Relaxed structures: P-421c Pd4S(001) on P63/mmc AlTi4N3(0001)

3 cells of Pd4S(001) on 10 of AlTi4N3(0001), with [010] along [1-100]; the film is strained by +0.4% and −3.3% in the plane and +2.4% along its normal. The learned potential PET-MAD placed the film on the substrate, for up to three pairs of terminations. DFT then relaxed up to 6 Å on each side of the interface, with the rest of the substrate held and the rest of the film rigid, and the same atoms of each slab alone.

The interface (10 Al, 30 N, 60 Pd, 15 S and 40 Ti atoms), relaxed in r2SCAN+rVV10:
155
Lattice="0 5.1589 0 -14.8924 0 0 0 0 38.4" pbc="T T F"
Al -13.407 0.855 6.996
Al -10.429 0.855 6.996
Al -7.45 0.855 6.996
Al -4.472 0.855 6.996
Al -1.493 0.855 6.996
Al -11.918 3.435 6.996
Al -8.939 3.435 6.996
Al -5.961 3.435 6.996
Al -2.982 3.435 6.996
Al -0.004 3.435 6.996
Ti -13.407 2.578 9.217
Ti -10.429 2.578 9.217
Ti -7.45 2.578 9.217
Ti -4.472 2.578 9.217
Ti -1.494 2.578 9.217
Ti -11.918 5.157 9.217
Ti -8.94 5.157 9.217
Ti -5.961 5.157 9.217
Ti -2.983 5.157 9.217
Ti -0.004 5.157 9.217
N -11.918 1.719 10.37
N -8.939 1.719 10.37
N -5.961 1.719 10.37
N -2.982 1.719 10.37
N -0.004 1.719 10.37
N -13.407 4.298 10.37
N -10.428 4.298 10.37
N -7.45 4.298 10.37
N -4.471 4.298 10.37
N -1.493 4.298 10.37
Ti -13.41 0.859 11.566
Ti -10.431 0.859 11.566
Ti -7.453 0.859 11.566
Ti -4.474 0.859 11.566
Ti -1.496 0.859 11.566
Ti -11.921 3.438 11.566
Ti -8.942 3.438 11.566
Ti -5.964 3.438 11.566
Ti -2.985 3.438 11.566
Ti -0.007 3.438 11.566
N -11.922 0.003 12.817
N -8.944 0.004 12.806
N -5.956 0.004 12.804
N -2.977 0.001 12.813
N -13.407 2.58 12.816
N -10.436 2.583 12.812
N -7.451 2.584 12.806
N -4.464 2.582 12.808
N -1.492 2.578 12.814
N -0.004 5.155 12.813
Ti -11.914 1.717 14.091
Ti -8.936 1.736 14.064
Ti -5.959 1.726 14.057
Ti -2.983 1.716 14.086
Ti -0.004 1.711 14.079
Ti -13.398 4.292 14.084
Ti -10.434 4.312 14.082
Ti -7.45 4.318 14.058
Ti -4.458 4.303 14.077
Ti -1.502 4.291 14.086
N -5.956 3.458 15.249
N -13.4 0.86 15.265
N -10.433 0.86 15.283
N -7.448 0.887 15.261
N -4.454 0.858 15.27
N -1.499 0.851 15.268
N -11.911 3.446 15.292
N -2.979 3.436 15.298
N -0.005 3.426 15.256
N -8.939 3.454 15.269
Ti -8.925 0.032 16.391
Ti -5.959 0.042 16.383
Ti -13.404 2.588 16.437
Ti -10.427 2.592 16.424
Ti -7.436 2.618 16.412
Ti -4.475 2.592 16.41
Ti -1.489 2.561 16.439
Ti -0.006 5.156 16.393
Ti -11.924 0.003 16.489
Ti -2.964 5.155 16.478
Pd -0.021 3.489 18.394
Pd -4.957 4.065 18.432
Pd -13.69 0.986 18.498
Pd -6.24 1.693 18.527
Pd -8.748 1.754 18.492
Pd -10.012 4.198 18.452
Pd -7.458 4.33 18.516
Pd -1.295 0.936 18.556
Pd -3.775 1.313 18.569
Pd -11.213 1.408 18.598
Pd -2.467 3.604 18.901
Pd -12.429 3.696 18.878
S -13.831 4.7 20.456
S -8.817 4.726 20.475
S -3.847 4.74 20.469
Pd -7.538 1.392 21.009
Pd -10.032 2.8 20.953
Pd -5.044 2.797 20.992
Pd -0.085 2.77 21.043
Pd -12.523 1.384 21.078
Pd -2.559 1.399 21.071
Pd -12.416 3.91 22.11
Pd -7.456 3.881 22.117
Pd -2.497 3.916 22.148
Pd -10.102 0.319 22.21
Pd -5.155 0.299 22.203
Pd -0.184 0.271 22.228
S -11.264 2.139 23.064
S -6.284 2.127 23.076
S -1.326 2.127 23.069
Pd -12.958 0.893 23.937
Pd -7.994 0.893 23.937
Pd -3.03 0.893 23.937
Pd -14.46 3.283 23.934
Pd -9.496 3.283 23.934
Pd -4.532 3.283 23.934
Pd -10.475 0.694 25.021
Pd -5.51 0.694 25.021
Pd -0.546 0.694 25.021
Pd -11.98 3.473 25.02
Pd -7.016 3.473 25.02
Pd -2.052 3.473 25.02
S -13.707 4.668 25.947
S -8.743 4.668 25.947
S -3.779 4.668 25.947
Pd -12.537 1.335 26.784
Pd -7.573 1.335 26.784
Pd -2.609 1.335 26.784
Pd -14.876 2.84 26.784
Pd -9.912 2.84 26.784
Pd -4.948 2.84 26.784
Pd -10.035 0.244 27.856
Pd -5.071 0.244 27.856
Pd -0.106 0.244 27.856
Pd -12.411 3.932 27.855
Pd -7.447 3.932 27.855
Pd -2.483 3.932 27.855
S -11.22 2.09 28.674
S -6.256 2.09 28.674
S -1.292 2.09 28.674
Pd -12.947 0.934 29.71
Pd -7.983 0.934 29.71
Pd -3.019 0.934 29.71
Pd -14.46 3.245 29.718
Pd -9.496 3.245 29.718
Pd -4.532 3.245 29.718
Pd -10.511 0.677 30.636
Pd -5.547 0.677 30.636
Pd -0.583 0.677 30.636
Pd -11.933 3.502 30.627
Pd -6.969 3.502 30.627
Pd -2.005 3.502 30.627
S -13.697 4.675 31.44
S -8.733 4.675 31.44
S -3.769 4.675 31.44

The strained slab of P-421c Pd4S(001) alone (60 Pd and 15 S atoms), relaxed in r2SCAN+rVV10:
75
Lattice="0 5.1589 0 -14.8924 0 0 0 0 26.88" pbc="T T F"
Pd -12.934 0.949 6.863
Pd -3.005 0.947 6.863
Pd -7.969 0.951 6.863
Pd -14.435 3.303 6.862
Pd -9.472 3.305 6.862
Pd -4.508 3.301 6.863
Pd -10.49 0.817 7.898
Pd -5.525 0.814 7.9
Pd -0.561 0.815 7.899
Pd -11.915 3.437 7.901
Pd -6.952 3.437 7.901
Pd -1.987 3.435 7.899
S -13.685 4.705 8.523
S -8.722 4.706 8.522
S -3.756 4.704 8.523
Pd -12.544 1.334 9.629
Pd -7.58 1.334 9.629
Pd -2.616 1.334 9.629
Pd -14.822 2.916 9.628
Pd -9.857 2.916 9.627
Pd -4.895 2.915 9.628
Pd -10.029 0.307 10.713
Pd -5.065 0.307 10.714
Pd -0.101 0.307 10.713
Pd -12.371 3.942 10.715
Pd -7.407 3.942 10.715
Pd -2.444 3.942 10.713
S -11.202 2.123 11.528
S -6.238 2.123 11.528
S -1.274 2.124 11.528
Pd -12.932 0.928 12.466
Pd -7.968 0.928 12.466
Pd -3.004 0.928 12.466
Pd -14.434 3.319 12.462
Pd -9.47 3.319 12.462
Pd -4.506 3.319 12.462
Pd -10.449 0.73 13.55
Pd -5.485 0.73 13.55
Pd -0.521 0.73 13.55
Pd -11.954 3.508 13.549
Pd -6.99 3.508 13.549
Pd -2.026 3.508 13.549
S -13.682 4.703 14.476
S -8.718 4.703 14.476
S -3.754 4.703 14.476
Pd -12.511 1.371 15.312
Pd -7.547 1.371 15.312
Pd -2.583 1.371 15.312
Pd -14.851 2.875 15.312
Pd -9.887 2.875 15.312
Pd -4.923 2.875 15.312
Pd -10.009 0.28 16.384
Pd -5.045 0.28 16.384
Pd -0.081 0.28 16.384
Pd -12.385 3.968 16.383
Pd -7.421 3.968 16.383
Pd -2.457 3.968 16.383
S -11.194 2.126 17.203
S -6.23 2.126 17.203
S -1.266 2.126 17.203
Pd -12.922 0.97 18.239
Pd -7.958 0.97 18.239
Pd -2.993 0.97 18.239
Pd -14.435 3.281 18.247
Pd -9.471 3.281 18.247
Pd -4.507 3.281 18.247
Pd -10.486 0.712 19.165
Pd -5.521 0.712 19.165
Pd -0.557 0.712 19.165
Pd -11.908 3.537 19.156
Pd -6.944 3.537 19.156
Pd -1.98 3.537 19.156
S -13.672 4.71 19.969
S -8.708 4.71 19.969
S -3.743 4.71 19.969

The interface (10 Al, 30 N, 60 Pd, 15 S and 40 Ti atoms), relaxed in r2SCAN+rVV10:
155
Lattice="0 5.1589 0 -14.8924 0 0 0 0 38.4" pbc="T T F"
Al -13.407 0.855 7.063
Al -10.429 0.855 7.063
Al -7.45 0.855 7.063
Al -4.472 0.855 7.063
Al -1.493 0.855 7.063
Al -11.918 3.435 7.063
Al -8.939 3.435 7.063
Al -5.961 3.435 7.063
Al -2.982 3.435 7.063
Al -0.004 3.435 7.063
Ti -13.407 2.578 9.284
Ti -10.429 2.578 9.284
Ti -7.45 2.578 9.284
Ti -4.472 2.578 9.284
Ti -1.494 2.578 9.284
Ti -11.918 5.157 9.284
Ti -8.94 5.157 9.284
Ti -5.961 5.157 9.284
Ti -2.983 5.157 9.284
Ti -0.004 5.157 9.284
N -11.918 1.719 10.437
N -8.939 1.719 10.437
N -5.961 1.719 10.437
N -2.982 1.719 10.437
N -0.004 1.719 10.437
N -13.407 4.298 10.437
N -10.428 4.298 10.437
N -7.45 4.298 10.437
N -4.471 4.298 10.437
N -1.493 4.298 10.437
Ti -13.41 0.859 11.633
Ti -10.431 0.859 11.633
Ti -7.453 0.859 11.633
Ti -4.474 0.859 11.633
Ti -1.496 0.859 11.633
Ti -11.921 3.438 11.633
Ti -8.942 3.438 11.633
Ti -5.964 3.438 11.633
Ti -2.985 3.438 11.633
Ti -0.007 3.438 11.633
N -11.927 0.003 12.871
N -8.935 0.002 12.876
N -0.014 0 12.883
N -13.419 2.583 12.881
N -10.429 2.582 12.868
N -7.445 2.582 12.881
N -4.478 2.576 12.885
N -1.499 2.579 12.882
N -5.962 5.158 12.884
N -2.986 5.155 12.882
Ti -11.927 1.736 14.129
Ti -8.932 1.728 14.13
Ti -2.983 1.71 14.138
Ti -0.016 1.727 14.148
Ti -13.408 4.296 14.147
Ti -10.429 4.31 14.101
Ti -4.476 4.29 14.146
Ti -1.498 4.294 14.145
Ti -5.968 1.713 14.158
Ti -7.453 4.298 14.152
N -13.414 0.874 15.344
N -10.421 0.881 15.303
N -11.936 3.449 15.325
N -8.924 3.442 15.35
N -5.961 3.438 15.336
N -3.003 3.416 15.347
N -7.461 0.855 15.36
N -4.489 0.851 15.359
N -1.502 0.872 15.366
N -0.001 3.422 15.366
Ti -10.448 2.627 16.398
Ti -11.889 5.146 16.426
Ti -8.987 0.013 16.485
Ti -2.997 0.016 16.464
Ti -0.022 0.001 16.46
Ti -7.439 2.556 16.525
Ti -4.498 2.578 16.513
Ti -1.533 2.583 16.518
Ti -5.998 5.104 16.51
Ti -13.415 2.588 16.56
S -8.975 2.022 18.246
S -3.011 1.527 18.304
S -14.73 1.638 18.318
Pd -13.242 4.84 18.457
Pd -11.173 1.374 18.591
Pd -6.009 3.35 18.648
Pd -3.394 3.891 18.64
Pd -7.796 0.047 18.747
Pd -10.445 4.014 18.699
Pd -5.195 0.862 18.773
Pd -0.748 3.787 18.754
Pd -13.084 2.671 19.951
Pd -8.059 2.476 20.244
Pd -0.174 0.783 20.46
Pd -2.671 2.025 20.545
Pd -12.223 0.141 20.799
Pd -4.094 4.88 21.128
Pd -10.613 2.451 21.224
Pd -5.484 2.478 21.209
Pd -9.166 4.945 21.175
Pd -0.315 3.399 21.456
S -7.384 3.679 22.119
S -12.361 3.535 22.202
S -2.477 3.674 22.202
Pd -6.188 0.322 22.897
Pd -1.241 0.384 22.944
Pd -13.543 1.697 22.89
Pd -8.528 1.835 22.993
Pd -11.109 0.313 23.145
Pd -3.604 1.804 23.091
Pd -11.023 2.88 24.087
Pd -6.059 2.88 24.087
Pd -1.094 2.88 24.087
Pd -13.66 4.404 24.082
Pd -8.696 4.404 24.082
Pd -3.732 4.404 24.082
S -14.824 1.058 24.947
S -9.86 1.058 24.947
S -4.896 1.058 24.947
Pd -13.096 2.257 25.863
Pd -8.132 2.257 25.863
Pd -3.167 2.257 25.863
Pd -11.594 5.026 25.866
Pd -6.63 5.026 25.866
Pd -1.665 5.026 25.866
Pd -10.613 2.45 26.932
Pd -5.649 2.45 26.932
Pd -0.684 2.45 26.932
Pd -14.075 4.835 26.934
Pd -9.11 4.835 26.934
Pd -4.146 4.835 26.934
S -12.342 3.646 27.847
S -7.378 3.646 27.847
S -2.414 3.646 27.847
Pd -11.179 0.296 28.694
Pd -6.215 0.296 28.694
Pd -1.251 0.296 28.694
Pd -13.508 1.842 28.699
Pd -8.544 1.842 28.699
Pd -3.58 1.842 28.699
Pd -10.985 2.861 29.81
Pd -6.021 2.861 29.81
Pd -1.057 2.861 29.81
Pd -13.699 4.436 29.804
Pd -8.735 4.436 29.804
Pd -3.77 4.436 29.804
S -14.818 1.07 30.707
S -9.854 1.07 30.707
S -4.889 1.07 30.707
Pd -13.045 2.268 31.413
Pd -8.081 2.268 31.413
Pd -3.116 2.268 31.413
Pd -11.642 5.046 31.405
Pd -6.678 5.046 31.405
Pd -1.714 5.046 31.405

The strained slab of P-421c Pd4S(001) alone (60 Pd and 15 S atoms), relaxed in r2SCAN+rVV10:
75
Lattice="0 5.1589 0 -14.8924 0 0 0 0 26.88" pbc="T T F"
S -8.92 1.822 6.768
S -14.801 1.408 6.932
S -4.453 1.553 7.074
Pd -13.414 4.817 7.139
Pd -10.844 0.787 7.4
Pd -3.255 4.793 7.4
Pd -10.434 3.403 7.519
Pd -5.698 3.441 7.474
Pd -0.845 3.38 7.542
Pd -8.058 4.977 7.472
Pd -13.044 2.261 8.09
Pd -5.751 0.698 8.716
Pd -0.975 0.725 8.783
Pd -8.064 2.411 8.808
Pd -3.155 2.386 8.766
Pd -12.11 4.604 9.403
Pd -9.34 4.881 9.812
Pd -10.865 2.13 9.885
Pd -14.715 3.708 10.015
Pd -3.55 4.963 10.027
Pd -5.563 3.065 10.113
Pd -13.723 1.203 10.71
S -2.071 3.39 10.659
S -7.614 3.759 10.776
S -12.593 3.147 11.086
Pd -6.193 0.341 11.486
Pd -8.578 1.798 11.607
Pd -1.31 0.317 11.665
Pd -3.611 1.909 11.69
Pd -11.228 0.262 11.811
Pd -11.058 2.869 12.748
Pd -6.094 2.869 12.748
Pd -1.13 2.869 12.748
Pd -13.695 4.394 12.742
Pd -8.731 4.394 12.742
Pd -3.767 4.394 12.742
S -14.86 1.048 13.607
S -9.896 1.048 13.607
S -4.931 1.048 13.607
Pd -13.131 2.247 14.523
Pd -8.167 2.247 14.523
Pd -3.203 2.247 14.523
Pd -11.629 5.015 14.526
Pd -6.665 5.015 14.526
Pd -1.701 5.015 14.526
Pd -10.648 2.44 15.592
Pd -5.684 2.44 15.592
Pd -0.72 2.44 15.592
Pd -14.11 4.825 15.594
Pd -9.146 4.825 15.594
Pd -4.182 4.825 15.594
S -12.377 3.635 16.507
S -7.413 3.635 16.507
S -2.449 3.635 16.507
Pd -11.215 0.285 17.354
Pd -6.251 0.285 17.354
Pd -1.287 0.285 17.354
Pd -13.544 1.831 17.359
Pd -8.58 1.831 17.359
Pd -3.616 1.831 17.359
Pd -11.02 2.85 18.47
Pd -6.056 2.85 18.47
Pd -1.092 2.85 18.47
Pd -13.734 4.425 18.465
Pd -8.77 4.425 18.465
Pd -3.806 4.425 18.465
S -14.853 1.06 19.367
S -9.889 1.06 19.367
S -4.925 1.06 19.367
Pd -13.08 2.257 20.073
Pd -8.116 2.257 20.073
Pd -3.152 2.257 20.073
Pd -11.677 5.036 20.065
Pd -6.713 5.036 20.065
Pd -1.749 5.036 20.065

The interface (10 Al, 30 N, 60 Pd, 15 S and 40 Ti atoms), relaxed in r2SCAN+rVV10:
155
Lattice="0 5.1589 0 -14.8924 0 0 0 0 38.4" pbc="T T F"
Al -13.407 0.855 7.117
Al -10.429 0.855 7.117
Al -7.45 0.855 7.117
Al -4.472 0.855 7.117
Al -1.493 0.855 7.117
Al -11.918 3.435 7.117
Al -8.939 3.435 7.117
Al -5.961 3.435 7.117
Al -2.982 3.435 7.117
Al -0.004 3.435 7.117
Ti -13.407 2.578 9.338
Ti -10.429 2.578 9.338
Ti -7.45 2.578 9.338
Ti -4.472 2.578 9.338
Ti -1.494 2.578 9.338
Ti -11.918 5.157 9.338
Ti -8.94 5.157 9.338
Ti -5.961 5.157 9.338
Ti -2.983 5.157 9.338
Ti -0.004 5.157 9.338
N -11.918 1.719 10.491
N -8.939 1.719 10.491
N -5.961 1.719 10.491
N -2.982 1.719 10.491
N -0.004 1.719 10.491
N -13.407 4.298 10.491
N -10.428 4.298 10.491
N -7.45 4.298 10.491
N -4.471 4.298 10.491
N -1.493 4.298 10.491
Ti -13.41 0.859 11.687
Ti -10.431 0.859 11.687
Ti -7.453 0.859 11.687
Ti -4.474 0.859 11.687
Ti -1.496 0.859 11.687
Ti -11.921 3.438 11.687
Ti -8.942 3.438 11.687
Ti -5.964 3.438 11.687
Ti -2.985 3.438 11.687
Ti -0.007 3.438 11.687
N -8.942 0 12.924
N -5.96 0.006 12.935
N -2.984 0 12.937
N -13.41 2.578 12.934
N -10.432 2.576 12.924
N -7.448 2.586 12.933
N -4.478 2.585 12.936
N -1.494 2.574 12.938
N -11.927 5.155 12.93
N -0.005 5.153 12.933
Ti -14.887 1.704 14.2
Ti -11.926 1.719 14.185
Ti -8.934 1.712 14.186
Ti -5.961 1.721 14.197
Ti -3.005 1.73 14.197
Ti -13.403 4.288 14.207
Ti -10.438 4.306 14.176
Ti -7.439 4.311 14.184
Ti -4.481 4.327 14.215
Ti -1.508 4.281 14.19
N -8.936 3.467 15.336
N -13.402 0.839 15.404
N -10.426 0.843 15.39
N -4.487 0.843 15.45
N -7.448 0.875 15.399
N -1.494 0.863 15.368
N -14.889 3.414 15.384
N -11.925 3.434 15.418
N -2.995 3.45 15.391
N -5.974 3.462 15.429
Ti -10.416 2.575 16.446
Ti -7.503 2.604 16.527
Ti -4.471 2.587 16.502
Ti -1.496 2.603 16.52
Ti -8.933 5.142 16.522
Ti -0.012 5.103 16.545
Ti -11.903 0.012 16.562
Ti -5.989 0.033 16.636
Ti -13.386 2.539 16.572
Ti -2.971 5.148 16.561
S -1.071 1.155 18.282
S -11.625 1.916 18.301
S -6.057 2.308 18.364
Pd -9.577 3.701 18.606
Pd -4.401 4.162 18.59
Pd -13.405 0.462 18.683
Pd -8.117 1.036 18.696
Pd -3.274 1.557 18.721
Pd -14.722 3.238 18.718
Pd -7.149 3.755 19.833
Pd -12.151 3.499 19.904
Pd -10.505 0.847 20.024
Pd -5.497 0.986 20.15
Pd -2.141 3.737 20.083
Pd -0.657 0.889 20.453
S -8.748 4.926 21.036
S -13.61 4.849 21.079
S -3.811 4.908 21.119
Pd -10.004 3.131 21.742
Pd -7.647 1.642 21.791
Pd -5.127 3.173 21.801
Pd -12.583 1.594 21.872
Pd -2.8 1.674 21.877
Pd -0.03 3.159 21.869
Pd -10.085 0.573 22.943
Pd -7.517 4.178 22.934
Pd -5.184 0.541 22.99
Pd -0.173 0.548 23.046
Pd -12.393 4.182 22.959
Pd -2.518 4.198 22.964
S -11.267 2.366 23.809
S -6.303 2.366 23.809
S -1.339 2.366 23.809
Pd -13.001 1.175 24.728
Pd -8.037 1.175 24.728
Pd -3.073 1.175 24.728
Pd -14.503 3.565 24.725
Pd -9.539 3.565 24.725
Pd -4.575 3.565 24.725
Pd -10.517 0.976 25.812
Pd -5.553 0.976 25.812
Pd -0.589 0.976 25.812
Pd -12.023 3.754 25.811
Pd -7.059 3.754 25.811
Pd -2.095 3.754 25.811
S -13.745 4.955 26.743
S -8.781 4.955 26.743
S -3.817 4.955 26.743
Pd -12.571 1.619 27.571
Pd -7.607 1.619 27.571
Pd -2.643 1.619 27.571
Pd -9.954 3.129 27.563
Pd -4.989 3.129 27.563
Pd -0.025 3.129 27.563
Pd -10.098 0.561 28.627
Pd -5.134 0.561 28.627
Pd -0.17 0.561 28.627
Pd -12.426 4.191 28.628
Pd -7.462 4.191 28.628
Pd -2.498 4.191 28.628
S -11.271 2.367 29.684
S -6.307 2.367 29.684
S -1.343 2.367 29.684
Pd -13.048 1.116 30.424
Pd -8.084 1.116 30.424
Pd -3.119 1.116 30.424
Pd -14.452 3.62 30.413
Pd -9.488 3.62 30.413
Pd -4.524 3.62 30.413
Pd -10.518 0.947 31.361
Pd -5.554 0.947 31.361
Pd -0.59 0.947 31.361
Pd -12.017 3.786 31.359
Pd -7.053 3.786 31.359
Pd -2.089 3.786 31.359

The strained slab of P-421c Pd4S(001) alone (60 Pd and 15 S atoms), relaxed in r2SCAN+rVV10:
75
Lattice="0 5.1589 0 -14.8924 0 0 0 0 26.88" pbc="T T F"
S -11.224 2.388 6.944
S -6.26 2.388 6.944
S -1.295 2.388 6.944
Pd -13.008 1.156 7.702
Pd -8.044 1.156 7.702
Pd -3.08 1.156 7.702
Pd -14.406 3.623 7.7
Pd -9.441 3.623 7.7
Pd -4.478 3.623 7.7
Pd -10.511 1.015 8.681
Pd -5.547 1.015 8.68
Pd -0.583 1.015 8.68
Pd -11.939 3.76 8.68
Pd -6.975 3.76 8.68
Pd -2.011 3.76 8.68
S -13.705 4.97 9.589
S -8.741 4.97 9.589
S -3.777 4.97 9.589
Pd -12.55 1.632 10.495
Pd -7.585 1.632 10.495
Pd -2.621 1.632 10.495
Pd -14.861 3.148 10.492
Pd -9.897 3.148 10.492
Pd -4.933 3.148 10.492
Pd -10.062 0.563 11.558
Pd -5.098 0.563 11.558
Pd -0.134 0.563 11.558
Pd -12.384 4.217 11.559
Pd -7.42 4.217 11.559
Pd -2.456 4.217 11.559
S -11.222 2.389 12.412
S -6.258 2.389 12.412
S -1.294 2.389 12.412
Pd -12.956 1.198 13.331
Pd -7.992 1.198 13.331
Pd -3.027 1.198 13.331
Pd -14.458 3.588 13.327
Pd -9.494 3.588 13.327
Pd -4.529 3.588 13.327
Pd -10.472 0.999 14.415
Pd -5.508 0.999 14.415
Pd -0.544 0.999 14.415
Pd -11.978 3.777 14.414
Pd -7.014 3.777 14.414
Pd -2.05 3.777 14.414
S -13.7 4.978 15.346
S -8.736 4.978 15.346
S -3.772 4.978 15.346
Pd -12.526 1.642 16.173
Pd -7.562 1.642 16.173
Pd -2.598 1.642 16.173
Pd -14.873 3.152 16.165
Pd -9.909 3.152 16.165
Pd -4.944 3.152 16.165
Pd -10.053 0.584 17.229
Pd -5.088 0.584 17.229
Pd -0.124 0.584 17.229
Pd -12.381 4.214 17.231
Pd -7.417 4.214 17.231
Pd -2.453 4.214 17.231
S -11.226 2.39 18.287
S -6.262 2.39 18.287
S -1.298 2.39 18.287
Pd -13.003 1.139 19.026
Pd -8.039 1.139 19.026
Pd -3.074 1.139 19.026
Pd -14.407 3.643 19.016
Pd -9.443 3.643 19.016
Pd -4.479 3.643 19.016
Pd -10.473 0.97 19.963
Pd -5.509 0.97 19.963
Pd -0.545 0.97 19.963
Pd -11.972 3.809 19.962
Pd -7.008 3.809 19.962
Pd -2.043 3.809 19.962
